Relaxed structures from a DFT study of CH3NC(CH3)NC adsorbed on Co/Si-terminated CoSi(100)

They can include metastable forms and reference structures, such as a clean host or a free molecule. Learned potentials proposed many of the starting structures, and made any amorphous part.

A slab (C4Co48H6N2Si48), relaxed in rev-vdW-DF2 with the first 48 atoms held:
108
Lattice="12.4992 0 0 -3.1248 9.3744 0 0 0 25" pbc="T T F"
Co 0 2.219 6
Co 6.25 2.219 6
Co 3.125 5.344 6
Co 9.374 5.344 6
Co 0 8.469 6
Co 6.25 8.469 6
Si 0.983 0 6.055
Si 7.232 0 6.055
Si 4.107 3.125 6.055
Si 10.357 3.125 6.055
Si 0.983 6.25 6.055
Si 7.232 6.25 6.055
Si 4.687 0.58 6.874
Si 10.937 0.58 6.874
Co 2.468 1.562 6.929
Co 8.718 1.562 6.929
Si 1.562 3.704 6.874
Si 7.812 3.704 6.874
Co -0.657 4.687 6.929
Co 5.593 4.687 6.929
Si -1.562 6.829 6.874
Si 4.687 6.829 6.874
Co 2.468 7.812 6.929
Co 8.718 7.812 6.929
Co 4.687 2.468 8.21
Co 10.937 2.468 8.21
Co 1.562 5.593 8.21
Co 7.812 5.593 8.21
Co -1.562 8.718 8.21
Co 4.687 8.718 8.21
Si 0.58 1.562 8.264
Si 6.829 1.562 8.264
Si 3.704 4.687 8.264
Si 9.954 4.687 8.264
Si 0.58 7.812 8.264
Si 6.829 7.812 8.264
Co 5.344 0 9.139
Co 11.594 0 9.139
Si 3.125 0.983 9.084
Si 9.374 0.983 9.084
Co 2.219 3.125 9.139
Co 8.469 3.125 9.139
Si 0 4.107 9.084
Si 6.25 4.107 9.084
Co -0.906 6.25 9.139
Co 5.344 6.25 9.139
Si 3.125 7.232 9.084
Si 9.374 7.232 9.084
Co 0.014 2.215 10.416
Co 6.265 2.213 10.427
Co 3.136 5.333 10.43
Co 9.383 5.359 10.433
Co 0.023 8.472 10.42
Co 6.258 8.462 10.422
Si 0.991 -0.001 10.479
Si 4.112 3.123 10.489
Si 10.354 3.131 10.476
Si 0.987 6.246 10.49
Si 7.231 6.257 10.51
Si 4.11 9.364 10.499
Si 4.71 0.565 11.299
Si 10.937 0.574 11.298
Co 8.732 1.535 11.309
Co 2.491 1.561 11.326
Si 1.581 3.691 11.324
Si 7.816 3.695 11.307
Co -0.648 4.669 11.29
Co 5.609 4.653 11.316
Si -1.554 6.818 11.306
Si 4.696 6.81 11.309
Co 2.492 7.775 11.315
Co 8.71 7.828 11.369
Co 4.731 2.48 12.611
Co 10.97 2.486 12.58
Co 1.591 5.586 12.614
Co 7.855 5.607 12.627
Co -1.506 8.724 12.579
Co 4.752 8.729 12.626
Si 0.597 1.548 12.717
Si 6.859 1.543 12.848
Si 3.698 4.615 12.838
Si 9.982 4.673 12.846
Si 0.619 7.779 12.847
Si 6.87 7.786 12.907
Si 3.244 0.891 13.45
Co 8.47 3.062 13.418
Si 0.036 4.079 13.436
Co -0.918 6.204 13.422
Co 5.32 6.178 13.409
Co 2.228 9.309 13.402
Si 9.465 0.949 13.466
Si 6.342 4.058 13.478
Si 3.22 7.174 13.473
Si 9.479 7.188 13.501
Co 8.558 9.346 13.547
Co 2.151 2.947 13.599
C -0.169 0.672 15.023
N 2.031 2.911 15.569
H 3.951 3.734 15.741
N 0.39 1.286 15.909
H 2.624 4.904 15.874
C 2.947 3.89 16.163
C 1.265 2.222 16.38
H 3.007 3.83 17.256
C 1.247 2.376 17.881
H 1.018 3.41 18.174
H 0.479 1.715 18.297
H 2.216 2.106 18.326

A slab (C4Co48H6N2Si48), relaxed in rev-vdW-DF2 with the first 48 atoms held:
108
Lattice="12.4992 0 0 -3.1248 9.3744 0 0 0 25" pbc="T T F"
Co 0 2.219 6
Co 6.25 2.219 6
Co 3.125 5.344 6
Co 9.374 5.344 6
Co 0 8.469 6
Co 6.25 8.469 6
Si 0.983 0 6.055
Si 7.232 0 6.055
Si 4.107 3.125 6.055
Si 10.357 3.125 6.055
Si 0.983 6.25 6.055
Si 7.232 6.25 6.055
Si 4.687 0.58 6.874
Si 10.937 0.58 6.874
Co 2.468 1.562 6.929
Co 8.718 1.562 6.929
Si 1.562 3.704 6.874
Si 7.812 3.704 6.874
Co -0.657 4.687 6.929
Co 5.593 4.687 6.929
Si -1.562 6.829 6.874
Si 4.687 6.829 6.874
Co 2.468 7.812 6.929
Co 8.718 7.812 6.929
Co 4.687 2.468 8.21
Co 10.937 2.468 8.21
Co 1.562 5.593 8.21
Co 7.812 5.593 8.21
Co -1.562 8.718 8.21
Co 4.687 8.718 8.21
Si 0.58 1.562 8.264
Si 6.829 1.562 8.264
Si 3.704 4.687 8.264
Si 9.954 4.687 8.264
Si 0.58 7.812 8.264
Si 6.829 7.812 8.264
Co 5.344 0 9.139
Co 11.594 0 9.139
Si 3.125 0.983 9.084
Si 9.374 0.983 9.084
Co 2.219 3.125 9.139
Co 8.469 3.125 9.139
Si 0 4.107 9.084
Si 6.25 4.107 9.084
Co -0.906 6.25 9.139
Co 5.344 6.25 9.139
Si 3.125 7.232 9.084
Si 9.374 7.232 9.084
Co 0.013 2.221 10.421
Co 6.259 2.211 10.427
Co 3.151 5.343 10.415
Co 9.387 5.342 10.428
Co 0.011 8.48 10.434
Co 6.261 8.463 10.426
Si 0.987 0.004 10.499
Si 4.114 3.124 10.491
Si 10.353 3.123 10.496
Si 7.234 6.244 10.495
Si 0.989 6.264 10.466
Si 4.107 9.373 10.495
Si 4.688 0.568 11.316
Si 10.944 0.56 11.3
Co 8.737 1.532 11.316
Si 1.584 3.704 11.274
Si 7.818 3.69 11.304
Co -0.669 4.703 11.316
Co 5.619 4.66 11.307
Si -1.54 6.815 11.336
Si 4.696 6.819 11.304
Co 2.484 7.786 11.304
Co 8.738 7.779 11.311
Co 2.462 1.576 11.368
Co 1.611 5.59 12.545
Co 4.715 2.483 12.614
Co 10.982 2.466 12.616
Co 7.868 5.608 12.621
Co -1.52 8.709 12.619
Co 4.723 8.735 12.613
Si 6.845 1.539 12.845
Si 3.743 4.668 12.828
Si 0.606 7.76 12.832
Si 6.851 7.793 12.848
Si 0.623 1.498 12.862
Si 9.984 4.677 12.885
Co 8.456 3.067 13.404
Si 0.028 4.009 13.354
Co 5.329 6.196 13.41
Co 2.191 9.31 13.421
Co 8.463 9.306 13.409
Si 3.212 0.944 13.523
Si 9.464 0.927 13.473
Co 2.202 3.091 13.536
Si 6.337 4.07 13.476
Si 3.211 7.184 13.47
Si 9.46 7.18 13.457
Co -0.809 6.093 13.635
C 1.691 3.935 14.989
H -1.413 8.14 15.45
N -0.328 6.337 15.54
N 1.286 4.651 15.898
C -1.018 7.459 16.208
C 0.53 5.697 16.32
H -1.865 7.08 16.807
H -0.346 8.032 16.863
C 0.76 6.054 17.767
H 1.284 7.019 17.857
H 1.381 5.283 18.233
H -0.185 6.141 18.322

A slab (C4Co48H6N2Si48), relaxed in rev-vdW-DF2 with the first 48 atoms held:
108
Lattice="12.4992 0 0 -3.1248 9.3744 0 0 0 25" pbc="T T F"
Co 0 2.219 6
Co 6.25 2.219 6
Co 3.125 5.344 6
Co 9.374 5.344 6
Co 0 8.469 6
Co 6.25 8.469 6
Si 0.983 0 6.055
Si 7.232 0 6.055
Si 4.107 3.125 6.055
Si 10.357 3.125 6.055
Si 0.983 6.25 6.055
Si 7.232 6.25 6.055
Si 4.687 0.58 6.874
Si 10.937 0.58 6.874
Co 2.468 1.562 6.929
Co 8.718 1.562 6.929
Si 1.562 3.704 6.874
Si 7.812 3.704 6.874
Co -0.657 4.687 6.929
Co 5.593 4.687 6.929
Si -1.562 6.829 6.874
Si 4.687 6.829 6.874
Co 2.468 7.812 6.929
Co 8.718 7.812 6.929
Co 4.687 2.468 8.21
Co 10.937 2.468 8.21
Co 1.562 5.593 8.21
Co 7.812 5.593 8.21
Co -1.562 8.718 8.21
Co 4.687 8.718 8.21
Si 0.58 1.562 8.264
Si 6.829 1.562 8.264
Si 3.704 4.687 8.264
Si 9.954 4.687 8.264
Si 0.58 7.812 8.264
Si 6.829 7.812 8.264
Co 5.344 0 9.139
Co 11.594 0 9.139
Si 3.125 0.983 9.084
Si 9.374 0.983 9.084
Co 2.219 3.125 9.139
Co 8.469 3.125 9.139
Si 0 4.107 9.084
Si 6.25 4.107 9.084
Co -0.906 6.25 9.139
Co 5.344 6.25 9.139
Si 3.125 7.232 9.084
Si 9.374 7.232 9.084
Co 0.007 2.206 10.417
Co 6.259 2.215 10.428
Co 3.139 5.337 10.426
Co 9.383 5.359 10.431
Co 0.022 8.469 10.424
Co 6.264 8.464 10.428
Si 4.107 3.129 10.497
Si 10.353 3.125 10.482
Si 0.991 6.241 10.492
Si 7.233 6.257 10.501
Si -2.133 9.368 10.475
Si 4.111 9.37 10.496
Si 4.712 0.566 11.295
Si 10.939 0.57 11.325
Co 2.483 1.549 11.323
Co 8.734 1.543 11.306
Si 1.573 3.683 11.308
Si 7.809 3.7 11.307
Co -0.652 4.667 11.287
Co 5.605 4.66 11.321
Si -1.548 6.822 11.301
Si 4.693 6.812 11.308
Co 2.495 7.772 11.318
Co 8.728 7.828 11.357
Co 4.712 2.48 12.618
Co 10.979 2.496 12.606
Co 1.598 5.559 12.611
Co 7.849 5.619 12.617
Co -1.499 8.733 12.592
Co 4.748 8.742 12.618
Si 0.562 1.484 12.727
Si 9.976 4.681 12.839
Si 0.632 7.761 12.846
Si 6.865 7.798 12.835
Si 6.853 1.557 12.852
Si 3.716 4.628 12.894
Si 3.257 0.867 13.442
Co 8.455 3.086 13.417
Si 0.023 4.084 13.437
Co -0.91 6.204 13.414
Co 5.33 6.199 13.411
Co 2.235 9.304 13.396
Si 9.444 0.976 13.457
Si 6.336 4.075 13.488
Si 3.23 7.176 13.478
Si 9.492 7.18 13.473
Co 2.147 2.929 13.564
Co 8.489 9.293 13.616
C 1.485 2.241 15.036
N 11.696 0.049 15.585
H 6.902 8.129 15.579
N 0.871 1.657 15.909
C 7.648 8.509 16.284
C -0.028 0.752 16.379
H 8.2 7.644 16.691
H 7.121 9.013 17.108
C -0.054 0.634 17.881
H 9.424 8.962 18.203
H 11.494 1.009 18.292
H 0.764 1.224 18.306

A slab (C4Co48H6N2Si48), relaxed in rev-vdW-DF2 with the first 48 atoms held:
108
Lattice="12.4992 0 0 -3.1248 9.3744 0 0 0 25" pbc="T T F"
Co 0 2.219 6
Co 6.25 2.219 6
Co 3.125 5.344 6
Co 9.374 5.344 6
Co 0 8.469 6
Co 6.25 8.469 6
Si 0.983 0 6.055
Si 7.232 0 6.055
Si 4.107 3.125 6.055
Si 10.357 3.125 6.055
Si 0.983 6.25 6.055
Si 7.232 6.25 6.055
Si 4.687 0.58 6.874
Si 10.937 0.58 6.874
Co 2.468 1.562 6.929
Co 8.718 1.562 6.929
Si 1.562 3.704 6.874
Si 7.812 3.704 6.874
Co -0.657 4.687 6.929
Co 5.593 4.687 6.929
Si -1.562 6.829 6.874
Si 4.687 6.829 6.874
Co 2.468 7.812 6.929
Co 8.718 7.812 6.929
Co 4.687 2.468 8.21
Co 10.937 2.468 8.21
Co 1.562 5.593 8.21
Co 7.812 5.593 8.21
Co -1.562 8.718 8.21
Co 4.687 8.718 8.21
Si 0.58 1.562 8.264
Si 6.829 1.562 8.264
Si 3.704 4.687 8.264
Si 9.954 4.687 8.264
Si 0.58 7.812 8.264
Si 6.829 7.812 8.264
Co 5.344 0 9.139
Co 11.594 0 9.139
Si 3.125 0.983 9.084
Si 9.374 0.983 9.084
Co 2.219 3.125 9.139
Co 8.469 3.125 9.139
Si 0 4.107 9.084
Si 6.25 4.107 9.084
Co -0.906 6.25 9.139
Co 5.344 6.25 9.139
Si 3.125 7.232 9.084
Si 9.374 7.232 9.084
Co 0.008 2.231 10.434
Co 6.264 2.213 10.421
Co 3.148 5.348 10.422
Co 9.383 5.34 10.421
Co 0.007 8.461 10.413
Co 6.261 8.463 10.431
Si 0.979 0.008 10.487
Si 7.235 0.003 10.491
Si 4.111 3.119 10.489
Si 10.355 3.131 10.509
Si 0.991 6.242 10.475
Si 7.235 6.244 10.5
Si 4.69 0.563 11.304
Si 10.937 0.572 11.312
Co 2.474 1.536 11.302
Co 8.728 1.53 11.319
Si 1.574 3.689 11.301
Si 7.818 3.69 11.306
Co 5.616 4.654 11.313
Si -1.563 6.827 11.301
Si 4.708 6.817 11.301
Co 2.485 7.814 11.329
Co 8.737 7.789 11.31
Co -0.661 4.698 11.357
Co 4.703 2.418 12.587
Co 10.975 2.487 12.629
Co 1.626 5.597 12.579
Co 7.873 5.612 12.626
Co 4.716 8.732 12.622
Co -1.515 8.752 12.61
Si 0.59 7.804 12.685
Si 6.851 7.798 12.849
Si 6.843 1.506 12.868
Si 0.6 1.55 12.864
Si 3.754 4.634 12.853
Si 9.992 4.667 12.9
Co 2.214 3.069 13.414
Co 8.446 3.068 13.408
Co 5.345 6.185 13.401
Co 8.457 9.315 13.423
Si 9.46 0.944 13.484
Si 6.337 4.048 13.465
Si 0.105 4.06 13.485
Co -0.836 6.199 13.516
Si 3.235 7.133 13.45
Si 9.464 7.204 13.46
Si 3.135 0.931 13.577
Co 2.177 9.229 13.609
C -0.163 6.946 14.975
N 4.222 0.552 15.122
H 4.243 2.617 15.493
C 1.532 8.647 15.512
N 0.538 7.654 15.667
C 4.615 1.698 15.965
H 5.706 1.783 16.07
H 3.489 9.151 16.314
H 2.944 7.484 16.607
C 2.617 8.531 16.558
H 4.151 1.579 16.958
H 2.235 8.815 17.555

A slab (C4Co48H6N2Si48), relaxed in rev-vdW-DF2 with the first 48 atoms held:
108
Lattice="12.4992 0 0 -3.1248 9.3744 0 0 0 25" pbc="T T F"
Co 0 2.219 6
Co 6.25 2.219 6
Co 3.125 5.344 6
Co 9.374 5.344 6
Co 0 8.469 6
Co 6.25 8.469 6
Si 0.983 0 6.055
Si 7.232 0 6.055
Si 4.107 3.125 6.055
Si 10.357 3.125 6.055
Si 0.983 6.25 6.055
Si 7.232 6.25 6.055
Si 4.687 0.58 6.874
Si 10.937 0.58 6.874
Co 2.468 1.562 6.929
Co 8.718 1.562 6.929
Si 1.562 3.704 6.874
Si 7.812 3.704 6.874
Co -0.657 4.687 6.929
Co 5.593 4.687 6.929
Si -1.562 6.829 6.874
Si 4.687 6.829 6.874
Co 2.468 7.812 6.929
Co 8.718 7.812 6.929
Co 4.687 2.468 8.21
Co 10.937 2.468 8.21
Co 1.562 5.593 8.21
Co 7.812 5.593 8.21
Co -1.562 8.718 8.21
Co 4.687 8.718 8.21
Si 0.58 1.562 8.264
Si 6.829 1.562 8.264
Si 3.704 4.687 8.264
Si 9.954 4.687 8.264
Si 0.58 7.812 8.264
Si 6.829 7.812 8.264
Co 5.344 0 9.139
Co 11.594 0 9.139
Si 3.125 0.983 9.084
Si 9.374 0.983 9.084
Co 2.219 3.125 9.139
Co 8.469 3.125 9.139
Si 0 4.107 9.084
Si 6.25 4.107 9.084
Co -0.906 6.25 9.139
Co 5.344 6.25 9.139
Si 3.125 7.232 9.084
Si 9.374 7.232 9.084
Co 0.013 2.237 10.428
Co 6.263 2.211 10.429
Co 3.139 5.339 10.422
Co 9.394 5.348 10.432
Co 0.022 8.463 10.42
Co 6.255 8.462 10.421
Si 0.985 0.015 10.468
Si 4.109 3.122 10.494
Si 10.361 3.134 10.504
Si 7.231 6.24 10.492
Si 0.99 6.25 10.488
Si 4.108 9.369 10.499
Si 4.692 0.566 11.306
Si 10.949 0.571 11.305
Co 2.48 1.538 11.3
Co 8.74 1.528 11.319
Si 1.573 3.699 11.306
Si 7.823 3.682 11.307
Co 5.612 4.654 11.312
Si -1.524 6.824 11.301
Si 4.694 6.816 11.304
Co 2.492 7.784 11.312
Co 8.711 7.81 11.308
Co -0.659 4.707 11.372
Co 4.726 2.482 12.611
Co 10.975 2.456 12.619
Co 1.603 5.609 12.603
Co 7.86 5.592 12.613
Co -1.519 8.73 12.551
Co 4.744 8.738 12.629
Si 0.607 1.548 12.839
Si 6.848 1.536 12.845
Si 0.591 7.782 12.831
Si 10.011 4.623 12.892
Si 3.73 4.669 12.852
Si 6.856 7.794 12.852
Si 9.45 7.098 13.344
Co 8.467 3.047 13.42
Co 2.202 3.071 13.41
Co 5.339 6.192 13.4
Co 2.195 9.313 13.414
Si 3.208 0.938 13.467
Si 9.486 0.923 13.482
Si 0.084 4.058 13.486
Si 6.341 4.055 13.471
Si 3.219 7.19 13.471
Co 8.561 9.233 13.527
Co -0.935 6.22 13.63
C 9.371 8.695 14.998
H 1.171 5.776 15.441
N -0.708 6.72 15.546
N -2.422 8.295 15.918
C 0.427 6.037 16.199
C -1.369 7.548 16.338
H 0.08 5.103 16.672
H 0.916 6.663 16.958
C -1.041 7.748 17.797
H -0.096 8.3 17.919
H -0.939 6.793 18.329
H -1.84 8.335 18.262
